Relaxed point defects in In4Sn3O12 (P-1)

Each is one defect in a periodic cell, named by the atoms that it adds and removes. Nearby atoms may have rearranged, and its site needn't be the most stable one. Unless it was free, the lattice is the bulk crystal's, which may come from another functional.

One interstitial I atom (IIn24O72Sn18, charge -1), loosely relaxed in r2SCAN:
115
Lattice="-7.188 6.1931 -0.0089 2.095 2.4184 -12.0969 -11.3366 -6.1998 -0.0057" pbc="T T T"
O -10.971 3.219 -11.701
O -8.819 4.766 -11.725
O -2.634 4.937 -11.66
O -10.131 -2.946 -11.594
O -4.741 3.388 -11.632
O -7.665 -2.207 -11.542
In -12.843 4.161 -11.55
In -0.604 4.283 -11.463
In -6.684 4.228 -11.425
I -9.028 -0.011 -11.3
Sn -4.703 1.314 -10.984
Sn -5.805 7.488 -11.022
O -0.722 1.396 -10.87
O -13.193 1.686 -10.896
O -6.694 1.847 -10.913
Sn -11.201 1.41 -10.667
O -4.483 -0.589 -10.229
O -5.454 5.658 -10.176
O -11.331 -0.493 -10.059
In -9.779 4.445 -9.872
In -3.573 4.404 -9.864
In -8.598 -2.033 -9.665
O -3.493 2.135 -9.589
O -15.85 2.032 -9.543
O -9.679 2.327 -9.463
O -1.417 3.748 -9.385
O -7.474 3.888 -9.398
O -6.436 -2.362 -9.273
Sn -13.893 1.804 -8.968
Sn -1.528 1.791 -9.018
Sn -7.681 1.865 -9.005
O -9.088 6.029 -8.61
O -14.162 -0.179 -8.534
O -8.037 -0.118 -8.46
O -5.799 1.322 -8.497
O -11.963 1.466 -8.513
O 0.353 1.338 -8.45
In -6.496 5.423 -8.276
In -5.509 -0.786 -8.224
In -11.773 -0.854 -8.145
O -9.848 -1.992 -7.954
O -4.647 4.19 -7.978
O -10.856 4.27 -7.926
In -9.625 -3.947 -7.153
In -4.416 2.25 -7.205
In -10.58 2.317 -7.175
O -2.25 2.014 -7.067
O -14.653 2.156 -7.108
O -8.414 2.173 -7.101
Sn -14.859 -0.742 -6.669
Sn -2.494 -0.632 -6.666
Sn -8.694 -0.656 -6.622
O -7.665 4.906 -6.58
O -12.852 -1.402 -6.511
O -6.653 -1.322 -6.505
O -10.529 0.206 -6.494
O -4.323 0.204 -6.505
O -5.326 6.353 -6.539
O -11.11 -3.982 -5.557
O -12.131 2.252 -5.553
O -5.94 2.256 -5.582
O -8.822 -2.418 -5.53
O -3.615 3.702 -5.54
O -9.781 3.783 -5.536
Sn -6.78 -3.087 -5.422
Sn -1.607 3.043 -5.389
Sn -7.752 3.141 -5.444
O -14.208 0.359 -5.1
O -7.988 0.415 -5.024
In -5.822 0.172 -4.922
O -1.846 0.298 -4.949
In -6.872 6.338 -4.94
In -12.03 0.188 -4.816
O -11.766 -1.796 -4.168
O -6.6 4.418 -4.157
O -5.602 -1.766 -4.137
In -10.94 3.275 -3.866
In -9.911 -3.003 -3.814
In -4.77 3.19 -3.846
O -16.864 1.002 -3.605
O -4.455 1.07 -3.598
O -7.45 -3.606 -3.543
O -10.616 1.159 -3.522
O -2.159 2.533 -3.471
O -8.356 2.642 -3.529
Sn -14.952 0.549 -3.192
Sn -8.668 0.691 -3.129
Sn -2.576 0.577 -3.03
O -8.821 -1.344 -2.868
O -15.096 -1.475 -2.804
O -13.022 0.372 -2.701
O -10.012 4.767 -2.654
O -0.658 0.172 -2.426
O -6.76 0.25 -2.444
In -12.787 -1.974 -2.274
In -6.624 -1.981 -2.277
In -7.614 4.198 -2.229
O -10.847 -3.341 -1.963
O -11.993 3.01 -1.951
O -5.778 2.961 -1.947
O -11.35 -0.769 -1.288
O -15.632 0.678 -1.3
Sn -11.652 1.153 -1.296
Sn -10.566 -5.187 -1.2
O -3.415 0.846 -1.153
O -9.365 0.913 -1.2
Sn -5.47 1.141 -1.094
In -9.394 -1.3 -0.852
In -15.816 -1.743 -0.704
In -3.508 -1.848 -0.613
O -7.636 -2.434 -0.475
O -13.8 -2.297 -0.474
O -8.622 3.722 -0.459
O -6.431 5.209 -0.507
O -5.395 -0.935 -0.449

One interstitial I atom (IIn24O72Sn18, charge +1), loosely relaxed in r2SCAN:
115
Lattice="-7.188 6.1931 -0.0089 2.095 2.4184 -12.0969 -11.3366 -6.1998 -0.0057" pbc="T T T"
O -10.892 3.872 -11.91
O -9.783 -2.849 -11.742
O -4.805 3.401 -11.667
O -2.552 4.635 -11.69
O -8.671 4.976 -11.698
In -6.042 -1.45 -11.408
I -12.086 2.275 -11.382
In -0.501 3.988 -11.438
In -6.69 4.254 -11.429
O -8.17 -0.556 -11.341
Sn -9.95 0.563 -11.172
Sn -5.599 7.507 -11.126
Sn -4.726 1.442 -10.932
O -0.503 1.733 -10.9
O -6.773 1.815 -10.921
O -13.538 0.915 -10.721
O -4.587 -0.463 -10.167
O -5.388 5.697 -10.192
O -10.657 -0.847 -10.015
In -9.776 4.437 -9.986
O -9.446 2.09 -9.908
In -3.54 4.471 -9.818
In -8.777 -1.893 -9.689
O -15.897 2.146 -9.569
O -3.422 2.248 -9.606
O -6.636 -2.336 -9.444
O -7.491 3.922 -9.394
O -1.339 3.86 -9.35
Sn -1.482 1.85 -9.002
Sn -7.634 1.881 -9.016
Sn -13.962 1.772 -8.91
O -1.981 -0.108 -8.683
O -8.101 -0.112 -8.527
O -5.77 1.344 -8.518
O -14.268 -0.186 -8.424
O -12.051 1.356 -8.416
O 0.314 1.297 -8.323
In -6.462 5.412 -8.267
In -11.761 -0.77 -8.186
In -5.518 -0.809 -8.248
O -10.818 4.156 -8.1
O -4.68 4.197 -7.936
O -9.869 -2.011 -7.818
O -8.482 2.161 -7.171
In -10.659 2.269 -7.16
In -4.412 2.253 -7.202
In -9.654 -3.948 -7.075
O -14.682 2.129 -7.052
O -2.26 2.098 -7.087
Sn -9.671 5.513 -6.764
O -6.675 -1.353 -6.575
Sn -14.888 -0.723 -6.564
Sn -8.711 -0.678 -6.643
O -4.321 0.137 -6.578
O -7.679 4.873 -6.597
O -12.852 -1.349 -6.481
O -10.526 0.213 -6.455
O -5.352 6.362 -6.441
O -5.958 2.222 -5.617
O -9.827 3.752 -5.601
O -8.794 -2.423 -5.454
O -12.175 2.227 -5.52
Sn -7.781 3.091 -5.498
O -3.643 3.714 -5.487
O -11.12 -3.981 -5.441
Sn -6.806 -3.086 -5.38
Sn -1.621 3.068 -5.394
In -5.846 0.149 -4.986
O -1.881 0.31 -5.042
O -8.011 0.375 -5.031
O -14.262 0.297 -4.899
In -6.9 6.318 -4.9
In -12.075 0.158 -4.85
O -5.639 -1.766 -4.169
O -6.594 4.374 -4.174
O -11.823 -1.786 -4.109
In -10.953 3.253 -3.897
In -9.95 -2.979 -3.788
In -4.774 3.173 -3.828
O -4.534 1.026 -3.593
O -8.391 2.573 -3.578
O -7.424 -3.615 -3.458
O -10.702 1.093 -3.471
O -2.28 2.54 -3.494
O -16.896 0.982 -3.443
Sn -2.632 0.536 -3.138
Sn -8.72 0.624 -3.123
Sn -14.958 0.618 -2.961
O -8.961 -1.368 -2.794
O -9.94 4.72 -2.744
O -0.705 0.173 -2.567
O -15.148 -1.433 -2.547
O -13.035 0.266 -2.462
O -6.823 0.172 -2.424
In -12.851 -2.01 -2.264
In -6.593 -2 -2.256
In -7.649 4.168 -2.316
O -11.932 3.08 -1.988
O -10.948 -3.203 -1.912
O -5.805 2.847 -1.949
Sn -10.695 -5.13 -1.371
Sn -11.574 1.228 -1.299
O -3.371 0.673 -1.217
O -9.48 0.87 -1.195
Sn -5.472 0.999 -1.127
O -15.89 1.337 -1.11
In -9.546 -1.447 -0.773
O -11.514 -0.809 -0.728
In -4.544 4.064 -0.652
O -6.303 5.255 -0.661
In -3.424 -1.725 -0.642
O -7.622 -2.201 -0.464
O -8.544 3.804 -0.478
O -13.514 -2.768 -0.425
O -5.348 -0.942 -0.364

One interstitial I atom (IIn24O72Sn18, charge +3), loosely relaxed in r2SCAN:
115
Lattice="-7.188 6.1931 -0.0089 2.095 2.4184 -12.0969 -11.3366 -6.1998 -0.0057" pbc="T T T"
In -10.994 5.293 -12.078
O -10.853 3.223 -11.992
O -9.853 -2.787 -11.744
O -4.9 3.401 -11.58
O -2.623 4.765 -11.627
In -6.817 4.305 -11.469
O -8.885 5.168 -11.511
I -13.55 3.723 -11.362
In -0.53 4.153 -11.443
O -7.651 -1.009 -11.312
Sn -10.847 1.27 -11.129
O -6.941 1.708 -10.967
Sn -5.671 7.548 -11.009
O -12.912 1.454 -10.882
O -0.531 1.807 -10.893
Sn -4.885 1.506 -10.743
O -10.654 -0.525 -10.183
O -5.476 5.702 -10.172
O -4.309 -0.375 -10.109
In -8.947 -1.766 -9.811
O -9.635 2.204 -9.769
In -3.63 4.458 -9.829
O -15.734 2.232 -9.674
In -9.565 4.393 -9.667
O -3.411 2.301 -9.549
O -7.455 3.844 -9.405
O -1.257 3.899 -9.384
O -6.386 -2.411 -9.281
Sn -7.738 1.787 -9.064
Sn -1.458 1.901 -8.984
Sn -13.849 1.754 -8.94
O -5.761 1.372 -8.666
O -14.248 -0.181 -8.562
O -8.057 -0.174 -8.574
O 0.433 1.388 -8.499
O -8.977 6.1 -8.531
O -11.976 1.33 -8.394
In -5.461 -0.788 -8.28
In -6.523 5.449 -8.255
In -11.701 -0.777 -8.222
O -10.796 4.188 -7.955
O -9.869 -1.988 -7.916
O -4.709 4.206 -7.948
O -8.479 2.085 -7.164
In -4.42 2.27 -7.213
In -9.632 -3.933 -7.117
O -14.665 2.085 -7.108
O -2.255 2.096 -7.088
In -10.651 2.251 -7.091
Sn -14.898 -0.749 -6.66
Sn -8.691 -0.683 -6.657
Sn -9.693 5.505 -6.668
O -6.662 -1.346 -6.594
O -4.339 0.182 -6.604
O -7.695 4.812 -6.577
O -12.866 -1.365 -6.54
O -5.366 6.355 -6.505
O -10.507 0.169 -6.442
O -5.994 2.192 -5.651
O -11.139 -4.037 -5.522
Sn -6.817 -3.136 -5.456
O -8.817 -2.442 -5.522
O -12.18 2.175 -5.484
Sn -7.816 3.042 -5.461
O -9.846 3.708 -5.518
O -3.652 3.7 -5.5
Sn -1.632 3.045 -5.409
In -5.861 0.125 -5.014
O -14.28 0.29 -5.029
O -8.03 0.306 -4.966
O -1.9 0.266 -4.986
In -6.921 6.246 -4.967
In -12.103 0.062 -4.92
O -5.695 -1.818 -4.174
O -6.665 4.311 -4.151
O -11.8 -1.88 -4.142
In -9.958 -3.062 -3.842
In -4.821 3.138 -3.836
In -11.041 3.181 -3.823
O -7.553 -3.695 -3.571
O -4.583 1.002 -3.61
O -16.998 0.9 -3.498
O -10.752 0.985 -3.473
O -8.489 2.537 -3.532
O -2.28 2.471 -3.497
Sn -15.014 0.489 -3.143
Sn -2.712 0.487 -3.114
Sn -8.758 0.592 -3.061
O -9.058 -1.42 -2.712
O -10.179 4.682 -2.663
O -15.29 -1.469 -2.632
O -13.091 0.021 -2.641
O -0.83 0.01 -2.484
In -6.879 -1.964 -2.449
O -6.876 0.185 -2.361
In -12.833 -2.165 -2.277
In -7.654 4.049 -2.257
O -10.928 -3.338 -1.895
O -12.218 2.773 -1.923
O -5.834 2.83 -1.903
Sn -11.616 0.824 -1.509
Sn -10.763 -5.271 -1.427
O -15.861 1.137 -1.305
O -3.443 0.742 -1.172
O -9.597 0.911 -1.16
Sn -5.544 1.008 -1.034
O -11.559 -1.096 -0.66
In -15.869 -2.024 -0.629
In -9.639 -1.831 -0.639
In -3.396 -1.558 -0.559
O -6.345 5.232 -0.551
O -13.785 -2.543 -0.474
O -7.576 -2.227 -0.505
O -8.609 3.803 -0.43
O -5.376 -0.96 -0.228

One interstitial I atom (IIn24O72Sn18, charge +5), loosely relaxed in r2SCAN:
115
Lattice="-7.188 6.1931 -0.0089 2.095 2.4184 -12.0969 -11.3366 -6.1998 -0.0057" pbc="T T T"
In -9.324 -0.274 -12.033
O -10.014 -2.81 -11.805
O -2.745 4.691 -11.766
O -11.036 3.185 -11.686
O -8.864 4.882 -11.715
O -7.798 -1.607 -11.643
O -5.678 2.679 -11.592
In -12.88 4.278 -11.557
In -0.622 4.084 -11.519
In -6.746 4.538 -11.395
Sn -5.72 7.6 -11.079
O -7.651 1.051 -10.986
O -0.626 1.657 -10.952
O -13.191 1.338 -10.887
Sn -4.456 1.212 -10.842
Sn -11.203 1.456 -10.576
O -5.36 5.701 -10.255
O -4.338 -0.666 -10.2
O -10.413 -0.426 -10.196
In -9.682 4.42 -9.831
In -3.466 4.543 -9.806
In -8.549 -1.887 -9.694
O -15.782 2.18 -9.703
O -3.298 2.354 -9.691
O -9.618 2.27 -9.577
O -6.337 -2.422 -9.474
O -7.423 3.848 -9.47
O -1.174 3.954 -9.458
Sn -13.906 1.802 -9
Sn -7.665 1.834 -9.035
Sn -1.38 1.893 -9.032
O -5.664 1.347 -8.932
O -1.846 -0.078 -8.657
O -11.914 1.358 -8.587
O -7.898 -0.161 -8.541
O -14.167 -0.134 -8.516
O 0.486 1.364 -8.525
In -5.459 -0.842 -8.307
In -6.431 5.438 -8.272
In -11.579 -0.812 -8.206
O -9.764 -1.994 -7.954
O -10.785 4.208 -7.964
O -4.628 4.244 -8.011
In -4.386 2.297 -7.325
O -8.346 2.13 -7.158
O -2.206 2.175 -7.188
In -10.537 2.295 -7.152
In -9.594 -3.933 -7.097
O -14.615 2.131 -7.13
Sn -9.64 5.53 -6.753
Sn -8.611 -0.707 -6.671
O -4.291 0.242 -6.697
O -6.592 -1.385 -6.6
Sn -14.818 -0.657 -6.629
O -7.637 4.908 -6.637
O -12.777 -1.289 -6.55
O -10.426 0.213 -6.537
O -5.305 6.385 -6.484
O -5.87 2.236 -5.69
O -12.11 2.236 -5.587
O -9.738 3.76 -5.57
O -3.584 3.774 -5.581
O -11.099 -3.964 -5.514
O -8.772 -2.441 -5.508
Sn -7.69 3.149 -5.516
Sn -1.592 3.095 -5.478
Sn -6.764 -3.12 -5.416
In -5.75 0.135 -5.098
O -7.897 0.364 -5.1
O -1.87 0.352 -5.076
O -14.18 0.373 -4.975
In -11.991 0.172 -4.911
In -6.86 6.358 -4.902
O -11.806 -1.792 -4.155
O -5.628 -1.752 -4.165
O -6.552 4.405 -4.224
In -4.735 3.203 -3.927
In -10.957 3.26 -3.904
In -9.96 -2.946 -3.789
O -2.335 2.533 -3.6
O -8.307 2.589 -3.604
O -7.418 -3.603 -3.481
O -4.593 0.971 -3.508
O -16.878 1.081 -3.452
O -10.669 1.131 -3.514
Sn -8.716 0.662 -3.307
Sn -2.56 0.535 -3.164
Sn -14.93 0.604 -3.077
O -8.982 -1.312 -2.849
O -15.138 -1.45 -2.693
O -10.006 4.743 -2.734
O -0.633 0.124 -2.597
O -13.011 0.234 -2.48
In -12.996 -1.981 -2.429
In -6.641 -1.996 -2.292
In -7.62 4.161 -2.322
O -6.994 0.191 -2.237
O -5.755 2.964 -2.009
O -11.132 -3.354 -1.917
O -12.019 3.035 -1.944
Sn -5.336 1.074 -1.431
Sn -10.559 -5.241 -1.331
O -3.295 0.84 -1.276
O -15.656 0.761 -1.163
O -9.478 1.049 -1.189
Sn -11.77 1.195 -1.19
O -11.154 -0.772 -0.879
In -15.846 -1.884 -0.674
In -3.502 -1.749 -0.687
I -9.12 -0.804 -0.598
O -6.397 5.232 -0.555
O -8.623 3.842 -0.503
O -13.575 -2.388 -0.407
O -7.495 -2.365 -0.357
O -5.34 -0.762 -0.401

One interstitial I atom (IIn24O72Sn18, charge +7), loosely relaxed in r2SCAN:
115
Lattice="-7.188 6.1931 -0.0089 2.095 2.4184 -12.0969 -11.3366 -6.1998 -0.0057" pbc="T T T"
O -11.088 3.283 -11.72
O -8.847 4.754 -11.672
O -2.688 4.872 -11.726
O -7.77 -1.309 -11.61
O -9.982 -2.835 -11.464
In -0.532 4.347 -11.46
In -12.917 4.255 -11.426
In -6.807 4.098 -11.301
Sn -4.722 1.318 -11.182
O -0.59 1.383 -11.091
Sn -10.925 1.299 -10.981
O -6.778 1.688 -10.935
O -12.981 1.456 -10.711
Sn -5.751 7.554 -10.75
O -4.484 -0.493 -10.253
O -5.491 5.587 -10.258
O -10.68 -0.521 -10.1
In -8.824 -1.792 -9.867
O -3.466 2.288 -9.935
In -9.869 4.417 -9.895
In -3.576 4.477 -9.868
O -9.664 2.207 -9.629
O -15.726 2.209 -9.481
O -1.309 3.795 -9.506
O -6.339 -2.389 -9.348
Sn -1.572 1.776 -9.251
O -7.528 3.834 -9.333
Sn -7.677 1.839 -9.085
Sn -13.774 1.843 -8.857
O -7.947 -0.16 -8.847
O 0.402 1.395 -8.72
O -9.041 6.036 -8.695
O -14.187 -0.171 -8.491
O -5.833 1.341 -8.438
In -11.792 -0.921 -8.259
In -5.471 -0.754 -8.283
In -6.524 5.396 -8.315
O -11.98 1.182 -8.086
O -4.663 4.15 -8.011
O -10.839 4.252 -7.984
O -9.788 -1.857 -7.878
In -9.609 -3.919 -7.329
O -2.309 2.057 -7.331
O -8.507 1.8 -7.078
In -4.514 2.231 -7.145
In -10.63 2.356 -7.135
Sn -8.52 -0.45 -6.96
O -14.684 2.285 -6.974
Sn -2.485 -0.609 -6.746
Sn -3.585 5.353 -6.668
O -5.358 6.371 -6.691
O -7.7 4.823 -6.623
O -6.684 -1.2 -6.509
O -4.304 0.183 -6.462
O -12.804 -1.438 -6.413
O -10.322 0.03 -5.982
O -11.013 -3.936 -5.624
Sn -1.655 2.816 -5.596
O -9.805 3.767 -5.616
O -6.069 2.16 -5.495
O -3.671 3.564 -5.547
Sn -6.731 -3 -5.359
O -12.123 2.195 -5.421
Sn -7.84 3.079 -5.432
O -8.896 -2.039 -5.254
O -1.786 0.52 -5.075
In -6.813 6.282 -5.1
O -14.44 0.158 -4.97
In -12.385 0.171 -4.886
In -5.744 0.178 -4.776
O -8.092 0.349 -4.85
I -9.608 -0.528 -4.257
O -6.73 4.412 -4.166
O -5.562 -1.803 -4.132
O -11.198 -1.545 -4.055
In -9.878 -3.415 -3.781
In -10.806 3.239 -3.839
In -4.907 3.257 -3.819
O -16.885 0.755 -3.572
O -10.561 0.872 -3.56
O -8.608 2.652 -3.554
O -1.856 2.699 -3.579
O -7.526 -3.688 -3.534
O -4.352 1.21 -3.524
Sn -2.467 0.726 -3.063
Sn -15.003 0.423 -2.993
O -8.914 -1.369 -2.78
O -9.952 4.899 -2.704
O -15.263 -1.577 -2.557
O -12.985 0.116 -2.586
O -6.624 0.163 -2.593
In -6.515 -2.055 -2.253
O -0.627 0.355 -2.312
In -12.729 -2.042 -2.164
In -7.674 4.446 -2.234
Sn -8.026 1.501 -2.004
O -6.17 2.716 -2.043
O -11.884 2.807 -2.046
O -10.825 -3.246 -1.893
O -3.216 0.993 -1.17
Sn -5.235 1.051 -1.182
O -9.611 0.605 -1.118
O -15.793 0.699 -1.082
Sn -11.68 1.024 -1.088
Sn -10.661 -5.084 -0.945
O -8.665 3.17 -0.858
In -10.616 4.19 -0.718
O -7.639 -2.419 -0.563
In -9.669 -1.759 -0.603
O -5.282 -0.992 -0.586
In -15.884 -1.738 -0.475
O -11.595 -0.974 -0.471
O -13.789 -2.383 -0.415
O -6.551 5.191 -0.353
O -7.069 0.855 -0.043

One interstitial I atom (IIn24O72Sn18, atomic moments summing to 0.8 μB), loosely relaxed in r2SCAN:
115
Lattice="-7.188 6.1931 -0.0089 2.095 2.4184 -12.0969 -11.3366 -6.1998 -0.0057" pbc="T T T"
O -11.003 3.245 -11.685
O -8.816 4.782 -11.724
O -2.612 4.944 -11.655
O -10.131 -2.951 -11.643
O -7.719 -2.139 -11.608
O -4.741 3.402 -11.625
In -12.849 4.209 -11.544
I -8.896 -0.213 -11.391
In -6.682 4.255 -11.409
In -0.592 4.267 -11.444
Sn -4.689 1.33 -10.966
Sn -5.8 7.503 -11.042
O -0.716 1.424 -10.869
O -13.21 1.671 -10.904
O -6.692 1.874 -10.905
Sn -11.204 1.39 -10.741
O -4.476 -0.573 -10.223
O -5.45 5.677 -10.175
O -11.186 -0.493 -10.062
In -9.764 4.418 -9.881
In -3.572 4.423 -9.863
O -9.601 2.228 -9.67
In -8.606 -2.047 -9.559
O -15.833 2.041 -9.573
O -3.479 2.164 -9.578
O -1.389 3.773 -9.389
O -7.489 3.895 -9.385
O -6.447 -2.348 -9.322
Sn -13.878 1.805 -8.977
Sn -1.513 1.804 -9.011
Sn -7.669 1.857 -9.01
O -11.931 1.487 -8.558
O -9.096 6.039 -8.615
O -14.137 -0.173 -8.523
O -8.067 -0.123 -8.456
O -5.793 1.312 -8.509
O 0.365 1.343 -8.439
In -6.493 5.428 -8.269
In -11.782 -0.829 -8.163
In -5.488 -0.8 -8.234
O -10.824 4.221 -7.974
O -4.642 4.206 -7.977
O -9.878 -2.008 -7.894
In -4.407 2.254 -7.219
In -9.636 -3.965 -7.107
O -2.243 2.046 -7.071
O -14.654 2.171 -7.123
O -8.445 2.185 -7.136
In -10.603 2.301 -7.143
Sn -14.856 -0.739 -6.656
Sn -2.483 -0.648 -6.683
Sn -8.704 -0.662 -6.611
O -7.662 4.903 -6.576
O -12.843 -1.384 -6.498
O -6.657 -1.332 -6.525
O -10.536 0.21 -6.487
O -4.316 0.181 -6.542
O -5.325 6.351 -6.505
O -5.941 2.243 -5.613
O -11.109 -3.994 -5.507
O -8.814 -2.424 -5.507
O -12.142 2.246 -5.547
Sn -7.75 3.131 -5.467
O -3.618 3.709 -5.532
O -9.793 3.776 -5.543
Sn -6.789 -3.093 -5.413
Sn -1.609 3.048 -5.378
O -14.216 0.373 -5.079
In -5.818 0.161 -4.956
O -1.867 0.307 -4.969
O -7.986 0.419 -5.036
In -6.89 6.324 -4.906
In -12.035 0.179 -4.818
O -6.591 4.395 -4.166
O -11.768 -1.793 -4.147
O -5.623 -1.77 -4.141
In -10.951 3.272 -3.86
In -9.912 -2.999 -3.797
In -4.764 3.185 -3.843
O -4.488 1.058 -3.601
O -8.374 2.64 -3.553
O -7.461 -3.613 -3.521
O -16.875 0.97 -3.526
O -10.632 1.149 -3.509
O -2.197 2.543 -3.466
Sn -14.93 0.542 -3.158
Sn -8.675 0.693 -3.148
Sn -2.603 0.574 -3.048
O -15.099 -1.479 -2.766
O -8.871 -1.334 -2.849
O -13.001 0.328 -2.667
O -10.037 4.765 -2.653
O -0.679 0.132 -2.492
O -6.792 0.238 -2.418
In -12.764 -1.971 -2.253
In -6.632 -1.98 -2.268
In -7.626 4.169 -2.244
O -10.938 -3.374 -2.005
O -12.012 3.009 -1.946
O -5.783 2.953 -1.943
Sn -10.563 -5.23 -1.319
O -15.617 0.699 -1.261
Sn -11.663 1.164 -1.271
O -3.413 0.873 -1.165
O -9.371 0.955 -1.21
O -11.396 -0.766 -1.064
Sn -5.472 1.134 -1.098
In -9.36 -1.182 -0.82
In -15.822 -1.764 -0.695
In -3.51 -1.838 -0.609
O -7.642 -2.404 -0.46
O -8.621 3.733 -0.461
O -6.426 5.223 -0.539
O -13.76 -2.248 -0.429
O -5.389 -0.923 -0.438

One interstitial I atom (IIn24O72Sn18, charge +2, atomic moments summing to 0.8 μB), relaxed in r2SCAN:
115
Lattice="-7.188 6.1931 -0.0089 2.095 2.4184 -12.0969 -11.3366 -6.1998 -0.0057" pbc="T T T"
O -10.926 3.853 -11.971
O -9.795 -2.848 -11.739
O -2.552 4.708 -11.672
O -8.711 4.937 -11.707
O -4.789 3.409 -11.645
In -6.06 -1.449 -11.42
O -8.129 -0.596 -11.353
In -0.518 3.997 -11.438
In -6.695 4.251 -11.434
Sn -9.886 0.478 -11.254
I -11.911 2.336 -11.081
Sn -5.642 7.495 -11.119
Sn -4.716 1.432 -10.925
O -0.529 1.724 -10.901
O -6.763 1.813 -10.933
O -13.516 1.127 -10.795
O -4.577 -0.483 -10.18
O -5.416 5.689 -10.187
O -10.657 -0.841 -10.031
O -9.434 2.053 -9.997
In -9.72 4.487 -9.94
In -3.564 4.453 -9.824
In -8.797 -1.911 -9.679
O -15.922 2.131 -9.566
O -3.417 2.242 -9.601
O -6.652 -2.346 -9.443
O -7.514 3.918 -9.397
O -1.34 3.868 -9.356
Sn -7.642 1.867 -9.026
Sn -1.475 1.868 -8.99
Sn -14.014 1.785 -8.881
O -1.97 -0.087 -8.652
O -14.251 -0.18 -8.459
O -8.112 -0.117 -8.54
O -5.771 1.341 -8.537
O -12.058 1.387 -8.479
In -5.515 -0.813 -8.254
O 0.317 1.306 -8.321
In -6.47 5.418 -8.257
In -11.759 -0.77 -8.196
O -10.808 4.152 -8.111
O -4.676 4.204 -7.939
O -9.878 -2.016 -7.814
O -8.498 2.17 -7.194
In -4.416 2.255 -7.206
O -2.262 2.108 -7.082
In -10.675 2.277 -7.15
In -9.676 -3.949 -7.047
O -14.699 2.103 -7.023
Sn -8.716 -0.679 -6.651
Sn -9.671 5.522 -6.743
O -6.683 -1.366 -6.588
Sn -14.889 -0.72 -6.572
O -4.327 0.134 -6.59
O -7.683 4.873 -6.591
O -12.857 -1.342 -6.49
O -10.54 0.218 -6.485
O -5.355 6.356 -6.43
O -5.961 2.223 -5.63
O -9.836 3.753 -5.605
O -8.798 -2.42 -5.45
O -12.186 2.223 -5.527
Sn -7.784 3.088 -5.51
O -3.641 3.718 -5.484
O -11.121 -3.993 -5.412
Sn -6.817 -3.085 -5.368
Sn -1.623 3.068 -5.391
O -8.012 0.391 -5.054
In -5.845 0.152 -4.995
O -1.882 0.317 -5.034
In -12.077 0.155 -4.859
O -14.261 0.292 -4.9
In -6.899 6.312 -4.875
O -5.646 -1.766 -4.175
O -6.597 4.367 -4.169
O -11.809 -1.791 -4.117
In -10.953 3.26 -3.899
In -9.942 -2.981 -3.776
In -4.779 3.173 -3.83
O -4.532 1.03 -3.605
O -8.408 2.584 -3.591
O -10.702 1.093 -3.476
O -2.273 2.542 -3.489
O -7.436 -3.62 -3.436
O -16.883 0.973 -3.394
Sn -2.637 0.542 -3.13
Sn -8.71 0.634 -3.144
Sn -14.942 0.601 -2.964
O -8.948 -1.356 -2.818
O -9.958 4.73 -2.733
O -0.708 0.17 -2.566
O -15.133 -1.437 -2.536
O -13.024 0.25 -2.478
O -6.821 0.189 -2.422
In -12.846 -2.017 -2.285
In -6.583 -1.983 -2.261
In -7.661 4.159 -2.309
O -11.935 3.075 -1.99
O -10.906 -3.227 -1.879
O -5.801 2.86 -1.946
Sn -10.678 -5.167 -1.361
Sn -11.562 1.214 -1.344
O -3.385 0.706 -1.208
O -9.467 0.881 -1.207
Sn -5.475 1.025 -1.119
O -15.835 1.114 -0.995
In -9.502 -1.4 -0.795
O -11.495 -0.826 -0.768
In -4.54 4.113 -0.651
In -3.446 -1.737 -0.641
O -6.354 5.217 -0.649
O -7.618 -2.223 -0.479
O -8.581 3.782 -0.476
O -13.516 -2.715 -0.425
O -5.36 -0.934 -0.372
